Relaxed structures from a DFT study of Fe on Al's site at the 1/2⟨110⟩ edge dislocation in Al (Fm-3m)

They can include metastable forms and reference structures, such as a clean host or a free molecule. Learned potentials proposed many of the starting structures, and made any amorphous part.

The defect in the dipole's cell (Al743Fe), relaxed in PBEsol with the first 506 atoms held:
744
Lattice="44.2214 0 0 0.0733 27.8419 2.4589 0 0 9.8355" pbc="T T T"
Al 5.705 1.381 0.748
Al 17.616 1.38 0.744
Al 8.663 1.494 0.717
Al 11.652 1.538 0.703
Al 14.649 1.497 0.713
Al 29.39 0.795 0.841
Al 26.454 0.918 0.82
Al 23.516 1.069 0.798
Al 44.054 1.094 0.795
Al 2.763 1.239 0.775
Al 20.571 1.227 0.774
Al 29.549 7.71 0.784
Al 32.38 7.662 0.786
Al 35.214 7.672 0.785
Al 38.047 7.735 0.78
Al 26.724 7.805 0.781
Al 40.875 7.838 0.775
Al 23.913 7.932 0.781
Al 43.688 7.966 0.775
Al 2.254 8.104 0.787
Al 21.132 8.079 0.795
Al 18.395 8.247 0.841
Al 4.997 8.258 0.827
Al 7.69 8.405 0.917
Al 15.707 8.394 0.939
Al 10.361 8.413 1.019
Al 13.035 8.398 1.031
Al 7.086 3.719 1.524
Al 16.238 3.718 1.517
Al 10.112 3.793 1.476
Al 13.195 3.79 1.47
Al 33.798 3.027 1.644
Al 27.994 3.139 1.628
Al 30.898 3.052 1.641
Al 36.697 3.073 1.636
Al 39.597 3.172 1.621
Al 25.085 3.265 1.61
Al 42.499 3.298 1.605
Al 1.188 3.435 1.587
Al 22.164 3.411 1.589
Al 4.118 3.578 1.564
Al 19.221 3.568 1.561
Al 30.992 10.008 1.591
Al 28.193 10.083 1.593
Al 25.406 10.202 1.598
Al 0.751 10.38 1.605
Al 22.637 10.352 1.61
Al 3.505 10.539 1.625
Al 19.889 10.521 1.634
Al 25.61 17.272 1.602
Al 22.864 17.443 1.628
Al 20.097 17.596 1.641
Al 6.101 17.719 1.649
Al 17.312 17.719 1.646
Al 8.904 17.8 1.65
Al 11.71 17.828 1.65
Al 14.514 17.8 1.649
Al 6.241 10.697 1.658
Al 17.155 10.689 1.668
Al 8.977 10.79 1.696
Al 11.7 10.8 1.716
Al 14.421 10.78 1.704
Al 11.655 6.036 2.095
Al 8.524 6.027 2.199
Al 14.783 6.018 2.173
Al 5.454 5.922 2.335
Al 17.883 5.912 2.322
Al 32.364 5.342 2.441
Al 29.497 5.393 2.436
Al 35.23 5.352 2.439
Al 38.097 5.42 2.431
Al 26.625 5.492 2.425
Al 40.967 5.527 2.42
Al 23.745 5.62 2.411
Al 43.842 5.652 2.407
Al 2.512 5.784 2.388
Al 20.845 5.761 2.386
Al 26.855 12.482 2.41
Al 24.095 12.63 2.425
Al 21.346 12.799 2.448
Al 24.37 19.717 2.442
Al 22.008 26.727 2.445
Al 4.394 26.88 2.424
Al 19.069 26.879 2.423
Al 7.321 27.003 2.404
Al 16.133 27.007 2.401
Al 4.802 12.976 2.467
Al 18.598 12.964 2.473
Al 7.563 13.094 2.491
Al 10.326 13.146 2.512
Al 13.083 13.143 2.515
Al 15.841 13.085 2.497
Al 21.592 19.866 2.459
Al 18.784 19.995 2.46
Al 7.463 20.091 2.46
Al 10.297 20.148 2.455
Al 13.13 20.15 2.454
Al 15.961 20.096 2.456
Al 27.911 26.417 2.5
Al 24.955 26.569 2.469
Al 22.045 1.147 3.245
Al 1.297 1.166 3.244
Al 4.233 1.311 3.221
Al 19.095 1.305 3.219
Al 7.181 1.444 3.191
Al 16.135 1.446 3.186
Al 10.153 1.526 3.166
Al 13.155 1.528 3.164
Al 30.964 7.679 3.245
Al 33.797 7.66 3.245
Al 36.631 7.697 3.241
Al 28.135 7.753 3.241
Al 39.463 7.782 3.236
Al 25.316 7.866 3.239
Al 42.284 7.9 3.233
Al 0.865 8.034 3.237
Al 22.517 8.003 3.244
Al 25.527 14.91 3.235
Al 30.859 0.752 3.307
Al 27.922 0.852 3.29
Al 24.986 0.992 3.268
Al 3.632 8.179 3.261
Al 19.757 8.16 3.271
Al 6.349 8.34 3.325
Al 17.047 8.333 3.343
Al 22.78 15.08 3.26
Al 20.027 15.244 3.281
Al 6.145 15.385 3.292
Al 17.263 15.379 3.293
Al 8.927 15.467 3.3
Al 11.709 15.494 3.305
Al 14.488 15.464 3.302
Al 26.151 21.96 3.344
Al 23.22 22.108 3.301
Al 20.329 22.245 3.282
Al 5.983 22.359 3.272
Al 8.851 22.444 3.263
Al 14.583 22.448 3.261
Al 17.453 22.364 3.269
Al 11.717 22.477 3.258
Al 9.027 8.428 3.433
Al 11.697 8.394 3.499
Al 14.37 8.41 3.452
Al 11.652 3.796 3.923
Al 2.65 3.506 4.036
Al 20.697 3.488 4.035
Al 17.735 3.647 4
Al 5.596 3.651 4.005
Al 8.59 3.769 3.958
Al 14.726 3.768 3.95
Al 32.348 3.03 4.102
Al 35.247 3.042 4.1
Al 29.447 3.089 4.094
Al 38.147 3.118 4.088
Al 26.541 3.199 4.078
Al 41.047 3.233 4.072
Al 23.627 3.337 4.059
Al 43.952 3.366 4.055
Al 29.592 10.04 4.051
Al 26.798 10.138 4.054
Al 24.019 10.274 4.062
Al 21.261 10.434 4.079
Al 2.13 10.458 4.072
Al 4.874 10.62 4.099
Al 18.521 10.609 4.109
Al 15.787 10.747 4.146
Al 7.609 10.757 4.136
Al 24.239 17.359 4.075
Al 21.483 17.522 4.095
Al 18.706 17.662 4.103
Al 7.502 17.765 4.108
Al 10.307 17.821 4.109
Al 13.113 17.821 4.108
Al 15.914 17.766 4.107
Al 24.828 24.307 4.126
Al 21.895 24.46 4.102
Al 4.472 24.598 4.084
Al 18.979 24.6 4.082
Al 7.372 24.71 4.068
Al 16.072 24.715 4.065
Al 10.271 24.779 4.057
Al 13.17 24.782 4.056
Al 10.341 10.801 4.169
Al 13.059 10.794 4.173
Al 10.096 6.039 4.586
Al 13.213 6.032 4.57
Al 6.968 5.985 4.738
Al 16.353 5.978 4.715
Al 19.376 5.836 4.822
Al 3.973 5.853 4.828
Al 11.724 27.094 4.846
Al 33.797 5.339 4.899
Al 28.062 5.438 4.89
Al 30.931 5.361 4.898
Al 36.663 5.38 4.894
Al 39.532 5.47 4.885
Al 25.187 5.554 4.878
Al 42.403 5.588 4.873
Al 1.063 5.718 4.858
Al 22.299 5.689 4.859
Al 28.239 12.423 4.863
Al 25.473 12.552 4.875
Al 22.72 12.714 4.894
Al 3.424 12.899 4.914
Al 19.973 12.884 4.919
Al 6.181 13.042 4.938
Al 17.221 13.032 4.944
Al 25.742 19.634 4.881
Al 22.986 19.793 4.912
Al 20.191 19.933 4.919
Al 6.047 20.046 4.921
Al 17.374 20.05 4.917
Al 8.88 20.126 4.916
Al 14.546 20.129 4.914
Al 11.713 20.156 4.913
Al 26.432 26.49 4.943
Al 23.481 26.648 4.915
Al 2.931 26.811 4.892
Al 20.538 26.804 4.893
Al 5.857 26.946 4.872
Al 17.601 26.947 4.871
Al 8.787 27.05 4.854
Al 14.664 27.054 4.852
Al 8.945 13.128 4.961
Al 14.462 13.121 4.967
Al 11.705 13.151 4.976
Al 8.663 1.494 5.635
Al 11.652 1.538 5.621
Al 14.649 1.497 5.631
Al 26.454 0.919 5.738
Al 23.516 1.069 5.716
Al 44.054 1.094 5.713
Al 2.763 1.239 5.692
Al 20.571 1.227 5.692
Al 5.705 1.381 5.666
Al 17.616 1.38 5.662
Al 29.549 7.71 5.702
Al 32.38 7.662 5.704
Al 35.214 7.672 5.702
Al 38.047 7.735 5.698
Al 26.724 7.805 5.698
Al 40.875 7.838 5.693
Al 23.913 7.932 5.698
Al 43.688 7.966 5.693
Al 2.254 8.104 5.704
Al 21.132 8.079 5.712
Al 4.997 8.258 5.745
Al 26.903 14.833 5.681
Al 24.154 14.994 5.707
Al 21.405 15.164 5.73
Al 4.758 15.325 5.746
Al 18.647 15.317 5.747
Al 21.772 22.178 5.749
Al 4.548 22.304 5.736
Al 18.89 22.308 5.734
Al 7.418 22.407 5.726
Al 16.018 22.412 5.723
Al 10.284 22.468 5.719
Al 13.15 22.47 5.718
Al 29.39 0.795 5.759
Al 18.395 8.247 5.759
Al 7.69 8.405 5.835
Al 7.536 15.433 5.756
Al 15.876 15.428 5.757
Al 10.318 15.488 5.762
Al 13.099 15.486 5.763
Al 24.678 22.036 5.776
Al 10.361 8.413 5.937
Al 13.035 8.397 5.948
Al 15.707 8.394 5.856
Al 7.086 3.719 6.442
Al 16.238 3.718 6.435
Al 10.112 3.792 6.393
Al 13.195 3.789 6.388
Al 27.994 3.139 6.546
Al 39.597 3.172 6.539
Al 25.085 3.265 6.528
Al 42.499 3.298 6.522
Al 1.188 3.435 6.505
Al 22.164 3.411 6.507
Al 4.118 3.578 6.481
Al 19.221 3.568 6.479
Al 30.992 10.008 6.509
Al 28.193 10.083 6.511
Al 25.406 10.202 6.516
Al 0.751 10.38 6.522
Al 22.637 10.352 6.528
Al 3.505 10.539 6.543
Al 25.61 17.272 6.52
Al 22.864 17.443 6.545
Al 20.435 24.532 6.55
Al 5.922 24.658 6.534
Al 17.525 24.662 6.532
Al 8.822 24.752 6.52
Al 11.72 24.79 6.514
Al 14.621 24.756 6.518
Al 33.798 3.027 6.561
Al 30.898 3.052 6.558
Al 36.697 3.073 6.554
Al 19.889 10.521 6.552
Al 6.241 10.697 6.576
Al 17.155 10.689 6.586
Al 8.977 10.79 6.614
Al 11.7 10.8 6.634
Al 14.421 10.78 6.622
Al 20.097 17.596 6.559
Al 6.101 17.719 6.567
Al 17.312 17.719 6.564
Al 8.904 17.8 6.567
Al 11.71 17.828 6.567
Al 14.514 17.8 6.566
Al 26.307 24.227 6.601
Al 23.359 24.385 6.572
Al 11.655 6.036 7.013
Al 8.525 6.027 7.116
Al 14.782 6.018 7.09
Al 17.883 5.912 7.24
Al 38.097 5.42 7.349
Al 26.625 5.492 7.343
Al 40.967 5.527 7.338
Al 23.745 5.62 7.328
Al 43.842 5.652 7.325
Al 2.512 5.784 7.306
Al 20.845 5.761 7.304
Al 5.454 5.922 7.253
Al 26.855 12.481 7.327
Al 24.095 12.63 7.343
Al 4.394 26.88 7.342
Al 19.069 26.879 7.341
Al 7.321 27.003 7.321
Al 16.133 27.007 7.319
Al 10.255 27.081 7.307
Al 13.195 27.084 7.307
Al 32.364 5.342 7.358
Al 29.497 5.393 7.354
Al 35.23 5.352 7.356
Al 21.346 12.799 7.365
Al 4.802 12.976 7.385
Al 18.598 12.964 7.391
Al 7.563 13.094 7.408
Al 10.326 13.146 7.43
Al 13.083 13.143 7.433
Al 15.841 13.085 7.415
Al 24.37 19.717 7.36
Al 21.592 19.866 7.376
Al 18.784 19.995 7.377
Al 7.463 20.091 7.377
Al 10.297 20.148 7.373
Al 13.13 20.15 7.372
Al 15.961 20.096 7.374
Al 27.911 26.417 7.418
Al 24.955 26.569 7.387
Al 22.008 26.727 7.363
Al 4.233 1.311 8.139
Al 19.095 1.305 8.136
Al 7.181 1.444 8.108
Al 16.135 1.446 8.104
Al 10.153 1.526 8.083
Al 13.154 1.528 8.081
Al 30.859 0.752 8.224
Al 27.922 0.852 8.207
Al 24.986 0.992 8.185
Al 22.045 1.147 8.163
Al 1.297 1.166 8.161
Al 30.964 7.68 8.162
Al 33.797 7.66 8.162
Al 36.631 7.697 8.159
Al 28.135 7.753 8.158
Al 39.463 7.782 8.153
Al 25.316 7.866 8.156
Al 42.284 7.9 8.15
Al 0.865 8.034 8.155
Al 22.518 8.003 8.161
Al 3.632 8.179 8.178
Al 19.757 8.159 8.188
Al 6.349 8.34 8.242
Al 25.527 14.91 8.153
Al 22.78 15.08 8.178
Al 20.027 15.244 8.198
Al 6.145 15.385 8.21
Al 17.263 15.379 8.211
Al 8.927 15.467 8.218
Al 11.709 15.494 8.223
Al 14.488 15.464 8.22
Al 23.22 22.108 8.219
Al 20.329 22.245 8.2
Al 5.983 22.359 8.19
Al 8.851 22.444 8.18
Al 14.583 22.448 8.178
Al 17.453 22.364 8.187
Al 11.717 22.477 8.176
Al 17.047 8.334 8.26
Al 26.151 21.96 8.262
Al 9.026 8.428 8.35
Al 11.697 8.394 8.416
Al 14.37 8.41 8.369
Al 11.652 3.796 8.841
Al 17.735 3.647 8.917
Al 5.597 3.651 8.922
Al 8.59 3.769 8.875
Al 14.726 3.768 8.867
Al 32.348 3.03 9.02
Al 35.247 3.042 9.017
Al 29.447 3.089 9.011
Al 38.147 3.118 9.005
Al 26.541 3.199 8.996
Al 41.047 3.233 8.989
Al 23.627 3.337 8.976
Al 43.952 3.366 8.972
Al 2.649 3.506 8.953
Al 20.697 3.488 8.953
Al 29.592 10.04 8.968
Al 26.798 10.138 8.971
Al 24.019 10.274 8.979
Al 21.261 10.434 8.996
Al 2.13 10.458 8.99
Al 4.874 10.62 9.017
Al 18.522 10.609 9.026
Al 24.239 17.359 8.993
Al 21.483 17.522 9.012
Al 18.706 17.662 9.021
Al 7.502 17.765 9.025
Al 10.307 17.821 9.026
Al 13.113 17.821 9.025
Al 15.914 17.766 9.024
Al 24.828 24.307 9.044
Al 21.895 24.46 9.019
Al 4.472 24.598 9.001
Al 18.979 24.6 8.999
Al 7.372 24.71 8.985
Al 16.072 24.715 8.983
Al 10.271 24.779 8.975
Al 13.17 24.782 8.974
Al 15.787 10.747 9.063
Al 7.609 10.757 9.053
Al 10.341 10.801 9.086
Al 13.059 10.794 9.09
Al 10.095 6.039 9.503
Al 13.213 6.032 9.488
Al 16.352 5.978 9.631
Al 19.376 5.836 9.739
Al 3.973 5.853 9.745
Al 6.968 5.985 9.654
Al 33.797 5.339 9.816
Al 28.062 5.438 9.807
Al 30.931 5.361 9.815
Al 36.663 5.38 9.811
Al 39.532 5.47 9.802
Al 25.187 5.554 9.795
Al 42.403 5.588 9.79
Al 1.063 5.718 9.775
Al 22.299 5.689 9.777
Al 28.239 12.423 9.78
Al 25.473 12.552 9.792
Al 22.72 12.714 9.812
Al 3.424 12.899 9.832
Al 19.973 12.884 9.837
Al 25.742 19.634 9.798
Al 22.986 19.793 9.829
Al 20.191 19.933 9.836
Al 6.047 20.046 9.838
Al 17.374 20.05 9.834
Al 8.88 20.126 9.833
Al 14.546 20.129 9.831
Al 11.713 20.156 9.83
Al 23.481 26.648 9.833
Al 2.931 26.811 9.81
Al 20.538 26.804 9.81
Al 5.857 26.946 9.79
Al 17.601 26.948 9.788
Al 8.787 27.05 9.771
Al 11.724 27.094 9.764
Al 14.664 27.054 9.77
Al 6.181 13.042 9.855
Al 17.221 13.032 9.861
Al 8.945 13.128 9.878
Al 14.462 13.122 9.884
Al 11.705 13.151 9.893
Al 26.432 26.49 9.86
Al 26.903 14.833 10.599
Al 24.154 14.994 10.624
Al 21.405 15.164 10.648
Al 7.418 22.407 10.643
Al 16.018 22.412 10.64
Al 10.284 22.468 10.636
Al 13.15 22.47 10.635
Al 4.758 15.325 10.664
Al 18.647 15.317 10.664
Al 7.536 15.433 10.673
Al 15.876 15.428 10.674
Al 10.318 15.488 10.68
Al 13.099 15.486 10.681
Al 24.677 22.036 10.693
Al 21.772 22.178 10.667
Al 4.548 22.304 10.654
Al 18.89 22.308 10.651
Al 17.525 24.662 11.449
Al 8.822 24.751 11.437
Al 11.72 24.79 11.431
Al 14.621 24.756 11.435
Al 26.307 24.227 11.519
Al 23.359 24.385 11.489
Al 20.435 24.532 11.468
Al 5.922 24.658 11.452
Al 10.255 27.081 12.225
Al 13.195 27.084 12.224
Al 35.273 0.73 0.848
Al 38.194 0.818 0.832
Al 41.117 0.94 0.812
Al 32.335 0.723 0.851
Al 31.101 17.037 1.535
Al 33.842 17.041 1.537
Al 33.798 9.993 1.589
Al 36.605 10.027 1.591
Al 39.402 10.112 1.593
Al 42.194 10.239 1.594
Al 28.354 17.114 1.569
Al 36.556 17.115 1.576
Al 39.227 17.226 1.596
Al 41.966 17.32 1.632
Al 0.517 17.463 1.638
Al 3.301 17.601 1.647
Al 32.526 19.419 2.204
Al 35.282 19.467 2.221
Fe 37.818 19.265 2.314
Al 29.821 19.412 2.297
Al 32.408 12.33 2.392
Al 35.192 12.338 2.398
Al 29.628 12.379 2.399
Al 37.968 12.427 2.403
Al 40.738 12.518 2.414
Al 43.509 12.658 2.425
Al 2.046 12.821 2.445
Al 27.116 19.548 2.393
Al 40.356 19.6 2.429
Al 1.465 26.739 2.442
Al 43.202 19.737 2.459
Al 1.798 19.869 2.466
Al 4.628 19.993 2.464
Al 30.88 26.311 2.525
Al 33.888 26.26 2.531
Al 36.865 26.291 2.519
Al 39.793 26.418 2.484
Al 42.752 26.592 2.464
Al 31.044 14.692 3.189
Al 33.799 14.668 3.183
Al 36.56 14.74 3.198
Al 28.283 14.773 3.21
Al 39.317 14.839 3.222
Al 42.083 14.929 3.247
Al 33.807 0.715 3.312
Al 36.736 0.766 3.302
Al 39.658 0.876 3.279
Al 42.583 1.016 3.26
Al 0.61 15.102 3.267
Al 3.372 15.257 3.282
Al 41.517 21.961 3.31
Al 0.223 22.112 3.295
Al 3.108 22.243 3.282
Al 38.472 21.618 3.372
Al 29.178 21.823 3.453
Al 32.291 21.781 3.587
Al 35.303 21.824 3.628
Al 32.395 9.993 4.048
Al 35.199 10 4.048
Al 38.004 10.062 4.047
Al 32.449 17.021 3.99
Al 35.148 17.018 4.003
Al 29.722 17.064 4.009
Al 26.982 17.189 4.045
Al 37.886 17.157 3.964
Al 40.803 10.168 4.051
Al 43.586 10.307 4.057
Al 40.654 17.185 4.071
Al 43.374 17.38 4.095
Al 1.912 17.535 4.101
Al 4.699 17.665 4.107
Al 39.886 24.121 4.124
Al 42.86 24.315 4.117
Al 1.563 24.465 4.098
Al 30.8 24.044 4.211
Al 33.831 24.046 4.248
Al 36.954 23.994 4.183
Al 27.79 24.151 4.163
Al 33.854 19.433 4.639
Al 36.541 19.47 4.562
Al 31.157 19.402 4.702
Al 39.145 19.416 4.808
Al 28.464 19.465 4.81
Al 31.016 12.347 4.855
Al 33.798 12.327 4.853
Al 36.58 12.359 4.854
Al 39.357 12.45 4.861
Al 42.128 12.582 4.879
Al 0.668 12.739 4.895
Al 41.835 19.643 4.898
Al 0.402 19.805 4.923
Al 3.215 19.933 4.924
Al 41.267 26.497 4.92
Al 44.217 26.662 4.909
Al 32.362 26.295 5.002
Al 35.385 26.274 4.99
Al 29.388 26.358 4.975
Al 38.333 26.363 4.96
Al 32.418 14.669 5.643
Al 35.178 14.674 5.649
Al 41.122 0.946 5.728
Al 29.66 14.722 5.658
Al 37.941 14.738 5.662
Al 40.704 14.853 5.7
Al 43.457 15.018 5.72
Al 1.991 15.181 5.734
Al 1.67 22.181 5.747
Al 32.332 0.723 5.77
Al 35.272 0.731 5.768
Al 38.196 0.813 5.752
Al 27.644 21.884 5.845
Al 40.02 21.861 5.778
Al 42.984 22.034 5.751
Al 30.749 21.789 5.995
Al 36.984 21.764 5.978
Al 33.828 21.777 6.102
Al 33.805 17.015 6.449
Al 36.531 17.058 6.411
Al 33.797 9.989 6.507
Al 36.604 10.026 6.507
Al 39.405 10.113 6.508
Al 42.198 10.233 6.512
Al 31.087 17.032 6.457
Al 28.348 17.113 6.486
Al 39.259 17.133 6.474
Al 41.996 17.3 6.549
Al 3.019 24.534 6.549
Al 0.526 17.459 6.559
Al 3.306 17.601 6.563
Al 29.292 24.083 6.643
Al 38.431 24.083 6.623
Al 41.385 24.237 6.569
Al 0.107 24.394 6.563
Al 32.329 24.025 6.709
Al 35.414 23.998 6.674
Al 32.484 19.413 7.127
Al 35.166 19.408 7.086
Al 29.803 19.411 7.219
Al 32.407 12.328 7.313
Al 35.189 12.331 7.314
Al 29.628 12.38 7.319
Al 37.97 12.399 7.319
Al 40.744 12.505 7.333
Al 43.508 12.662 7.346
Al 37.814 19.403 7.257
Al 27.109 19.546 7.311
Al 2.045 12.822 7.364
Al 40.486 19.579 7.375
Al 43.236 19.732 7.38
Al 1.812 19.868 7.383
Al 4.63 19.992 7.382
Al 36.861 26.305 7.443
Al 39.807 26.437 7.4
Al 42.747 26.589 7.37
Al 1.464 26.738 7.357
Al 30.876 26.311 7.453
Al 33.883 26.265 7.459
Al 31.041 14.693 8.108
Al 33.798 14.662 8.098
Al 36.56 14.691 8.111
Al 28.281 14.772 8.128
Al 39.326 14.778 8.143
Al 33.8 0.717 8.229
Al 36.734 0.769 8.222
Al 39.658 0.877 8.2
Al 42.587 1.02 8.181
Al 42.074 14.949 8.17
Al 0.608 15.108 8.188
Al 3.372 15.257 8.199
Al 41.56 21.986 8.214
Al 0.233 22.117 8.208
Al 3.112 22.244 8.201
Al 38.578 21.813 8.338
Al 29.174 21.827 8.367
Al 35.492 21.711 8.533
Al 32.323 21.768 8.532
Al 32.464 17.025 8.912
Al 35.179 16.996 8.913
Al 37.901 17.04 8.893
Al 29.724 17.063 8.929
Al 32.395 9.993 8.967
Al 35.201 10.005 8.967
Al 38.005 10.065 8.967
Al 40.801 10.173 8.97
Al 43.586 10.308 8.976
Al 26.982 17.187 8.964
Al 40.599 17.239 8.998
Al 43.349 17.394 9.02
Al 1.908 17.533 9.021
Al 4.699 17.665 9.026
Al 42.872 24.333 9.025
Al 1.568 24.469 9.017
Al 30.801 24.035 9.132
Al 36.941 24.012 9.12
Al 27.791 24.153 9.079
Al 39.926 24.174 9.054
Al 33.909 23.984 9.158
Al 31.157 19.401 9.627
Al 33.85 19.419 9.569
Al 36.505 19.281 9.684
Al 28.463 19.465 9.728
Al 33.8 12.331 9.773
Al 31.019 12.351 9.774
Al 36.583 12.367 9.777
Al 39.352 12.456 9.789
Al 42.124 12.592 9.798
Al 0.666 12.743 9.813
Al 41.817 19.679 9.843
Al 0.396 19.802 9.842
Al 3.214 19.932 9.843
Al 41.282 26.514 9.849
Al 44.221 26.668 9.825
Al 39.075 19.529 9.888
Al 32.383 26.27 9.911
Al 35.379 26.274 9.913
Al 29.39 26.357 9.893
Al 38.334 26.356 9.888
Al 29.663 14.725 10.576
Al 32.427 14.682 10.561
Al 35.182 14.681 10.569
Al 37.938 14.786 10.6
Al 40.695 14.874 10.618
Al 43.448 15.03 10.635
Al 1.989 15.182 10.652
Al 40.133 21.93 10.7
Al 43.017 22.058 10.672
Al 1.671 22.179 10.665
Al 27.644 21.885 10.761
Al 37.091 21.58 10.915
Al 30.736 21.79 10.907
Al 33.881 21.76 10.994
Al 38.414 24.001 11.543
Al 41.407 24.256 11.51
Al 0.107 24.399 11.483
Al 3.019 24.533 11.469
Al 32.334 24.015 11.602
Al 35.456 23.965 11.591
Al 29.286 24.086 11.564
